Relaxed point defects in CuAlTe2 (I-42d)

Each is one defect in a periodic cell, named by the atoms that it adds and removes. Nearby atoms may have rearranged, and its site needn't be the most stable one. Unless it was free, the lattice is the bulk crystal's, which may come from another functional.

One interstitial H atom (Al12Cu12HTe24, charge +1), loosely relaxed in r2SCAN:
49
Lattice="3.0211 -9.0634 -6.0029 3.0211 9.0634 -6.0029 9.0634 -3.0211 6.0029" pbc="T T T"
Cu 6.055 -3.041 -8.994
Al 9.147 -0.074 -8.909
Cu 5.982 3.094 -8.941
Te 4.512 -4.462 -7.5
Te 7.537 -1.569 -7.49
Te 4.525 1.56 -7.494
Al 6.143 -5.943 -6.088
Cu 3.021 -2.993 -5.991
Cu 9.071 -3.01 -5.999
Al 6.043 0.014 -5.992
Al 12.069 0.015 -5.969
Cu 9.056 3.027 -5.993
Al 6.016 6.031 -5.979
H 3.837 -8.462 -5.416
Te 13.599 -4.578 -4.456
Te 7.621 -4.5 -4.475
Te 4.482 -1.496 -4.499
Te 10.516 -1.502 -4.494
Te 7.611 1.513 -4.5
Te 4.472 4.517 -4.492
Te 4.663 -7.34 -4.31
Cu 9.077 -6.033 -2.994
Al 6.039 -2.99 -2.991
Al 12.063 -3.003 -2.99
Cu 3.029 0.029 -3.016
Cu 9.059 0.006 -2.992
Al 6.06 3.024 -3.008
Al 12.057 3.013 -3.016
Cu 9.054 6.03 -3.004
Te 10.527 -10.563 -1.539
Te 7.568 -7.478 -1.479
Te 4.534 -4.552 -1.48
Te 10.57 -4.572 -1.494
Te 1.536 -1.477 -1.544
Te 7.552 -1.446 -1.49
Te 4.547 1.456 -1.509
Te 10.574 1.458 -1.5
Te 7.55 4.587 -1.495
Cu 11.758 5.746 -0.295
Al 9.055 -3.017 -0.001
Cu 6.045 0.003 0.012
Cu 12.08 0.003 0.002
Al 9.041 2.998 -0.014
Te 10.621 -7.529 1.494
Te 7.495 -4.525 1.497
Te 4.581 -1.516 1.489
Te 10.623 -1.508 1.492
Te 7.491 1.512 1.507
Al 9.082 0.012 2.973

One interstitial H atom (Al12Cu12HTe24, charge -1), loosely relaxed in r2SCAN:
49
Lattice="3.0211 -9.0634 -6.0029 3.0211 9.0634 -6.0029 9.0634 -3.0211 6.0029" pbc="T T T"
Cu 6.106 -2.964 -8.961
Te 4.551 -4.401 -7.476
Te 7.65 -1.576 -7.458
Te 4.61 1.513 -7.53
Al 6.015 -6.021 -6.019
Cu 9.199 -3.112 -6.031
Al 6.095 -0.024 -5.996
Cu 3.117 2.954 -6.036
Cu 9.033 3.037 -5.953
Al 6 6.021 -5.983
Te 4.493 -7.561 -4.52
Te 7.56 -4.478 -4.526
Te 13.713 -4.49 -4.488
Te 4.464 -1.474 -4.499
Te 10.583 -1.526 -4.528
Te 7.597 1.509 -4.463
Te 4.491 4.497 -4.46
Al 6.057 -9.058 -3.002
Cu 3.044 -6.034 -3.028
Al 6.007 -2.999 -3.006
Al 12.114 -3.036 -3.011
Cu 2.972 0.004 -2.996
Cu 9.094 -0.033 -3.028
Al 12.076 3.005 -3.016
Cu 8.907 -5.964 -2.934
Al 6.118 3.074 -2.914
Cu 9.099 6.051 -2.889
Te 10.712 -10.467 -1.657
Te 4.52 -4.573 -1.493
Te 10.553 -4.572 -1.519
Te 1.488 -1.473 -1.496
Te 7.532 -1.448 -1.51
Te 10.647 1.381 -1.534
Te 4.483 1.494 -1.534
Te 7.509 -7.508 -1.441
Te 7.748 4.434 -1.38
Cu 12.037 -12.006 -0.079
Al 9.137 -9.113 -0.08
Cu 12.063 -6.011 0.019
Al 9.042 -3.023 -0.016
Cu 5.907 -0.063 -0.045
Al 9.275 2.637 0.371
Te 10.639 -1.535 1.433
Te 10.622 -7.556 1.484
Te 7.498 -4.514 1.517
Te 4.559 -1.576 1.533
Te 7.174 1.539 1.499
H 10.049 1.507 1.483
Al 9.258 0.403 2.6

One interstitial H atom (Al12Cu12HTe24, charge -3), loosely relaxed in r2SCAN:
49
Lattice="3.0211 -9.0634 -6.0029 3.0211 9.0634 -6.0029 9.0634 -3.0211 6.0029" pbc="T T T"
Cu 6.113 -2.949 -9.008
Te 4.701 -4.5 -7.51
Te 7.63 -1.575 -7.452
Te 4.614 1.546 -7.545
Cu 3.214 -3.007 -6.107
Cu 9.209 -3.067 -6.003
Al 6.099 0.015 -5.996
Al 5.97 6.019 -6.025
Al 6.123 -5.996 -5.946
Cu 8.997 3.086 -5.898
Te 4.539 -7.602 -4.53
Te 13.657 -4.533 -4.535
Te 4.511 -1.472 -4.495
Te 10.593 -1.492 -4.485
Te 4.463 4.49 -4.515
Te 9.914 -7.527 -4.396
Te 7.655 -4.442 -4.409
Te 7.592 1.529 -4.424
Cu 3.102 -6.052 -3.059
Al 6.078 -9.073 -2.985
Al 6.051 -2.964 -2.991
Al 12.16 -3.046 -3.044
Cu 2.952 0 -3.046
Cu 9.125 0.011 -2.963
Al 6.063 3.095 -2.925
Cu 9.101 6.021 -2.902
Cu 8.887 -5.938 -2.714
Te 10.671 -10.487 -1.642
Te 1.48 -1.477 -1.551
Te 4.463 1.484 -1.577
Te 10.679 1.492 -1.559
Te 4.535 -4.551 -1.508
Te 10.646 -4.562 -1.489
Te 7.564 -1.426 -1.471
Te 7.672 4.466 -1.409
Te 7.455 -7.527 -1.339
Cu 5.857 -0.074 -0.075
Cu 12.123 -0.061 -0.084
Al 9.165 -9.109 -0.047
Al 9.101 -3.027 0
Al 9.052 2.537 0.354
Te 10.81 -7.567 1.333
Te 10.628 -1.513 1.439
Te 7.556 -4.515 1.519
Te 4.534 -1.609 1.513
H 9.836 1.477 1.487
Al 9.106 0.427 2.625
Al 9.16 -6.173 2.879
Cu 8.991 -2.974 5.919

One interstitial H atom (Al12Cu12HTe24, charge -2, atomic moments summing to 0.4 μB), loosely relaxed in r2SCAN:
49
Lattice="3.0211 -9.0634 -6.0029 3.0211 9.0634 -6.0029 9.0634 -3.0211 6.0029" pbc="T T T"
Cu 6.107 -2.956 -8.972
Te 4.619 -4.436 -7.476
Te 7.647 -1.576 -7.452
Te 4.619 1.52 -7.535
Cu 3.109 2.951 -6.056
Al 6.06 -6.002 -5.984
Cu 9.215 -3.101 -6.031
Cu 3.074 -2.999 -6.038
Al 6.095 -0.015 -5.99
Al 5.982 6.016 -5.993
Cu 9.016 3.052 -5.924
Te 4.509 -7.564 -4.522
Te 7.613 -4.467 -4.483
Te 13.701 -4.493 -4.504
Te 4.477 -1.477 -4.493
Te 10.584 -1.52 -4.51
Te 4.47 4.495 -4.476
Te 7.591 1.513 -4.44
Al 6.061 -9.057 -2.993
Cu 3.059 -6.034 -3.039
Al 6.023 -2.998 -3.009
Al 12.134 -3.041 -3.025
Cu 2.962 -0.004 -3.013
Cu 9.106 -0.023 -2.998
Al 6.091 3.083 -2.916
Cu 9.095 6.046 -2.895
Cu 8.905 -5.961 -2.848
Te 10.689 -10.467 -1.649
Te 10.681 1.415 -1.558
Te 4.463 1.495 -1.553
Te 4.522 -4.565 -1.495
Te 10.59 -4.571 -1.512
Te 1.481 -1.476 -1.514
Te 7.537 -1.448 -1.497
Te 7.483 -7.509 -1.4
Te 7.723 4.441 -1.4
Cu 12.027 -12.004 -0.082
Al 9.141 -9.109 -0.064
Cu 5.879 -0.067 -0.067
Al 9.075 -3.026 -0.014
Al 9.202 2.6 0.369
Te 10.691 -7.551 1.425
Te 10.647 -1.537 1.429
Te 7.521 -4.509 1.516
Te 4.54 -1.583 1.525
Te 7.052 1.542 1.531
H 9.973 1.492 1.483
Al 9.2 0.411 2.603
Al 9.093 -6.097 2.941
